Relaxed structures: F-43m BeS(111)B on P63/mmc Al5C3N(0001)

4 cells of BeS(111)B on 4 of Al5C3N(0001), with [1-10] along [11-20]; the film is strained by −3.4% and −3.4% in the plane and +1.4% along its normal. The learned potential PET-MAD placed the film on the substrate, for up to three pairs of terminations. DFT then relaxed up to 6 Å on each side of the interface, with the rest of the substrate held and the rest of the film rigid, and the same atoms of each slab alone.

The interface (40 Al, 32 Be, 24 C, 8 N and 32 S atoms), relaxed in r2SCAN+rVV10:
136
Lattice="6.6445 0 0 -3.3223 5.7543 0 0 0 56" pbc="T T F"
N -1.659 2.874 7.246
N 1.663 2.874 7.246
N -3.32 5.751 7.246
N 0.002 5.751 7.246
Al 1.663 0.956 7.385
Al 4.985 0.956 7.385
Al 0.001 3.833 7.385
Al 3.324 3.833 7.385
Al 1.662 2.873 9.276
Al 4.985 2.873 9.276
Al 0.001 5.75 9.276
Al 3.324 5.75 9.276
C 1.663 0.955 9.597
C 4.985 0.955 9.597
C 0.002 3.832 9.597
C 3.324 3.832 9.597
Al 1.661 0.959 11.508
Al 4.984 0.959 11.508
Al 0 3.836 11.508
Al 3.322 3.836 11.508
C 0 0 12.498
C 3.322 0 12.498
C -1.661 2.877 12.498
C 1.661 2.877 12.498
Al 0 1.918 13.49
Al 3.322 1.918 13.49
Al -1.661 4.795 13.49
Al 1.661 4.795 13.49
C 0 1.918 15.405
C 3.322 1.918 15.405
C -1.661 4.795 15.405
C 1.661 4.795 15.405
Al 0 0 15.697
Al 3.322 0 15.697
Al -1.661 2.877 15.697
Al 1.661 2.877 15.697
N 0 0 17.688
N 3.322 0 17.688
Al 0 1.918 17.688
Al 3.322 1.918 17.688
N -1.661 2.877 17.688
N 1.661 2.877 17.688
Al -1.661 4.795 17.688
Al 1.661 4.795 17.688
Al 0 0 19.678
Al 3.322 0 19.678
Al -1.661 2.877 19.678
Al 1.661 2.877 19.678
C 0 1.918 19.97
C 3.322 1.918 19.97
C -1.661 4.795 19.97
C 1.661 4.795 19.97
Al 0.018 1.908 21.884
Al 3.305 1.908 21.884
Al -1.661 4.816 21.884
Al 1.661 4.795 21.881
C 0.004 0.002 22.865
C 3.319 0.002 22.866
C -1.661 2.877 22.918
C 1.661 2.872 22.866
Al 1.661 0.959 23.892
Al 4.984 0.966 23.866
Al -0.006 3.833 23.866
Al 3.329 3.833 23.866
Be 1.662 4.795 25.649
C 4.984 0.833 25.822
C 1.662 0.958 25.79
C 0.11 3.898 25.822
C 3.215 3.898 25.822
Al -1.66 2.877 26.262
Al 0.128 0.073 26.419
Al 3.196 0.073 26.419
Al 1.662 2.73 26.419
S -1.657 2.876 28.691
S 0.012 0.003 28.773
S 3.32 0.003 28.773
S 1.666 2.868 28.773
Be -0.008 1.924 29.496
Be 3.34 1.924 29.496
Be -1.656 4.779 29.496
Be 1.666 4.794 29.487
S 0.001 1.919 31.593
S 3.333 1.919 31.593
S -1.655 4.788 31.593
S 1.666 4.794 31.59
Be 1.667 0.957 32.326
Be 4.989 0.957 32.335
Be 0.006 3.835 32.335
Be 3.327 3.835 32.335
S 1.666 0.958 34.432
S 4.988 0.958 34.432
S 0.005 3.835 34.432
S 3.327 3.835 34.432
Be -1.656 2.876 35.174
Be 1.666 2.876 35.174
Be -3.317 5.753 35.174
Be 0.005 5.753 35.174
S -1.656 2.876 37.28
S 1.666 2.876 37.28
S -3.317 5.753 37.28
S 0.005 5.753 37.28
Be 0.005 1.917 38.022
Be 3.327 1.917 38.022
Be -1.656 4.794 38.022
Be 1.666 4.794 38.022
S 0.005 1.917 40.128
S 3.327 1.917 40.128
S -1.656 4.794 40.128
S 1.666 4.794 40.128
Be 1.666 0.958 40.87
Be 4.988 0.958 40.87
Be 0.005 3.835 40.87
Be 3.327 3.835 40.87
S 1.666 0.958 42.976
S 4.988 0.958 42.976
S 0.005 3.835 42.976
S 3.327 3.835 42.976
Be -1.656 2.876 43.718
Be 1.666 2.876 43.718
Be -3.317 5.753 43.718
Be 0.005 5.753 43.718
S -1.661 2.879 45.811
S 1.675 2.879 45.811
S -3.315 5.746 45.811
S 0.007 5.752 45.821
Be 0.007 1.916 46.486
Be 3.329 1.921 46.587
Be -1.661 4.789 46.588
Be 1.675 4.789 46.587
S 0.009 1.919 48.661
S 3.33 2.039 48.687
S -1.755 4.738 48.689
S 1.771 4.737 48.688
Be 1.762 0.908 48.787
Be 4.899 0.908 48.784
Be 0.008 3.943 48.785

The strained slab of F-43m BeS(111)B alone (32 Be and 32 S atoms), relaxed in r2SCAN+rVV10:
64
Lattice="6.6445 0 0 -3.3223 5.7543 0 0 0 33.6" pbc="T T F"
Be 0.005 3.834 6.518
S -1.647 2.881 6.977
S 1.657 2.881 6.976
S 0.005 5.741 6.976
S -3.317 5.753 6.967
Be 0.005 1.813 7.827
Be 3.327 1.916 7.781
Be -1.746 4.845 7.826
Be 1.756 4.845 7.826
S 0.007 1.916 9.913
S 3.329 1.917 9.867
S -1.655 4.794 9.912
S 1.668 4.794 9.912
Be 1.665 0.956 10.642
Be 4.993 0.956 10.642
Be 0.007 3.835 10.644
Be 3.329 3.838 10.642
S 1.67 0.959 12.739
S 4.993 0.959 12.739
S 0.009 3.836 12.739
S 3.331 3.836 12.739
Be 0.009 -0.001 13.481
Be 3.331 -0.001 13.481
Be -1.652 2.877 13.481
Be 1.67 2.877 13.481
S 0.009 0 15.587
S 3.332 0 15.587
S -1.652 2.877 15.587
S 1.67 2.877 15.587
Be 0.009 1.918 16.329
Be 3.331 1.918 16.329
Be -1.652 4.795 16.329
Be 1.67 4.795 16.329
S 0.009 1.918 18.435
S 3.331 1.918 18.435
S -1.652 4.795 18.435
S 1.67 4.795 18.435
Be 1.67 0.958 19.177
Be 4.993 0.958 19.177
Be 0.009 3.836 19.177
Be 3.331 3.836 19.177
S 1.67 0.959 21.283
S 4.993 0.959 21.283
S 0.009 3.836 21.283
S 3.331 3.836 21.283
Be 0.009 -0.001 22.025
Be 3.331 -0.001 22.025
Be -1.652 2.877 22.025
Be 1.67 2.877 22.025
S -1.656 2.879 24.118
S 1.679 2.88 24.118
S -3.311 5.747 24.118
S 0.011 5.752 24.128
Be 0.011 1.917 24.793
Be 3.334 1.922 24.894
Be -1.656 4.79 24.895
Be 1.679 4.79 24.894
S 0.013 1.92 26.968
S 3.335 2.04 26.994
S -1.751 4.739 26.996
S 1.776 4.738 26.995
Be 1.766 0.909 27.094
Be 4.903 0.909 27.092
Be 0.012 3.944 27.092

The interface (40 Al, 32 Be, 24 C, 8 N and 32 S atoms), relaxed in r2SCAN+rVV10:
136
Lattice="6.6445 0 0 -3.3223 5.7543 0 0 0 56" pbc="T T F"
Al 1.66 2.876 7.16
Al 4.983 2.876 7.16
Al -0.001 5.753 7.16
Al 3.322 5.753 7.16
C 0 1.917 7.403
C 3.322 1.917 7.403
C -1.662 4.794 7.403
C 1.661 4.794 7.403
Al 0.003 1.916 9.345
Al 3.326 1.916 9.345
Al -1.658 4.793 9.345
Al 1.665 4.793 9.345
C -1.66 2.875 10.351
C 1.662 2.875 10.351
C -3.322 5.753 10.351
C 0.001 5.753 10.351
Al 1.661 0.958 11.336
Al 4.984 0.958 11.336
Al 0 3.835 11.336
Al 3.323 3.835 11.336
C 1.661 0.959 13.25
C 4.983 0.959 13.25
C 0 3.836 13.25
C 3.322 3.836 13.25
Al 0 0 13.542
Al 3.322 0 13.542
Al -1.661 2.877 13.542
Al 1.661 2.877 13.542
N 0 0 15.532
N 3.322 0 15.532
Al 1.661 0.959 15.532
Al 4.983 0.959 15.532
N -1.661 2.877 15.532
N 1.661 2.877 15.532
Al 0 3.836 15.532
Al 3.322 3.836 15.532
Al 0 0 17.522
Al 3.322 0 17.522
Al -1.661 2.877 17.522
Al 1.661 2.877 17.522
C 1.661 0.959 17.814
C 4.983 0.959 17.814
C 0 3.836 17.814
C 3.322 3.836 17.814
Al 1.661 0.959 19.73
Al 4.983 0.959 19.73
Al 0 3.836 19.73
Al 3.322 3.836 19.73
C 0 0 20.721
C 3.322 0 20.721
C -1.661 2.877 20.721
C 1.661 2.877 20.721
Al 0 1.926 21.735
Al 3.322 1.918 21.669
Al -1.654 4.792 21.735
Al 1.654 4.792 21.735
C 3.323 1.919 23.535
C 0 1.92 23.669
C -1.659 4.795 23.669
C 1.66 4.795 23.669
Al 0.001 0 23.911
Al 3.323 0.064 23.964
Al 1.717 2.845 23.964
Al 4.928 2.846 23.964
Al 0 1.985 25.816
Al -1.604 4.763 25.816
Al 1.604 4.762 25.816
N 3.322 0.015 25.952
N 1.674 2.87 25.952
N 4.971 2.87 25.952
N 0 0.001 26.079
Al 3.323 1.918 26.224
Be 0 0.001 27.692
S 3.322 1.92 28.715
S 0 1.864 28.831
S -1.709 4.825 28.831
S 1.71 4.825 28.831
Be 3.323 0.05 29.512
Be 1.703 2.855 29.512
Be 4.942 2.855 29.512
Be 0.001 0.002 29.836
S 3.324 0.005 31.65
S 1.665 2.877 31.65
S 4.982 2.877 31.65
S 0.001 0.002 31.826
Be 1.692 0.978 32.443
Be 4.955 0.978 32.443
Be 0.001 3.838 32.408
Be 3.324 3.804 32.443
S 1.663 0.961 34.533
S 4.985 0.961 34.533
S 0.002 3.838 34.533
S 3.324 3.838 34.533
Be 0.002 1.92 35.276
Be 3.324 1.92 35.276
Be -1.659 4.797 35.276
Be 1.663 4.797 35.276
S 0.002 1.92 37.381
S 3.324 1.92 37.381
S -1.659 4.798 37.381
S 1.663 4.798 37.381
Be 0.002 0.002 38.123
Be 3.324 0.002 38.123
Be -1.659 2.879 38.123
Be 1.663 2.879 38.123
S 0.002 0.002 40.229
S 3.324 0.002 40.229
S -1.659 2.879 40.229
S 1.663 2.879 40.229
Be 1.663 0.961 40.971
Be 4.986 0.961 40.971
Be 0.002 3.838 40.971
Be 3.324 3.838 40.971
S 1.663 0.961 43.077
S 4.985 0.961 43.077
S 0.002 3.838 43.077
S 3.324 3.838 43.077
Be 0.002 1.92 43.819
Be 3.324 1.92 43.819
Be -1.659 4.797 43.819
Be 1.663 4.797 43.819
S 0.009 1.919 45.912
S 3.32 1.918 45.912
S -1.657 4.806 45.912
S 1.666 4.799 45.922
Be -1.658 2.881 46.587
Be 0.01 0.007 46.688
Be 3.322 0.006 46.688
Be 1.665 2.873 46.689
S 0.104 0.065 48.79
S 3.22 0.066 48.788
S 1.662 2.766 48.79
S -1.659 2.884 48.762
Be 4.984 0.859 48.886
Be 0.093 3.896 48.888
Be 3.232 3.895 48.886
